Relaxed surfaces of Ag5Pt2H4 (Cmmm)

Miller indices refer to the conventional cell with roughly a = 2.9 Å, b = 33.1 Å, c = 2.9 Å. A slab's termination, or an adsorbate's site, needn't be the most stable one. Unless it was free, the lattice is the bulk crystal's, which may come from another functional.

A (010) slab (5 Ag, 4 H and 2 Pt atoms), relaxed in r2SCAN+D4:
11
Lattice="2.881 0 0 0 2.8867 0 0 0 28.5976" pbc="T T F"
H 1.441 0 7.205
H 0 1.443 7.197
Pt 1.441 1.443 8.122
Ag 0 0 10.219
Ag 1.441 1.443 12.252
Ag 0 0 14.299
Ag 1.441 1.443 16.345
Ag 0 0 18.379
Pt 1.441 1.443 20.476
H 1.441 0 21.392
H 0 1.443 21.4
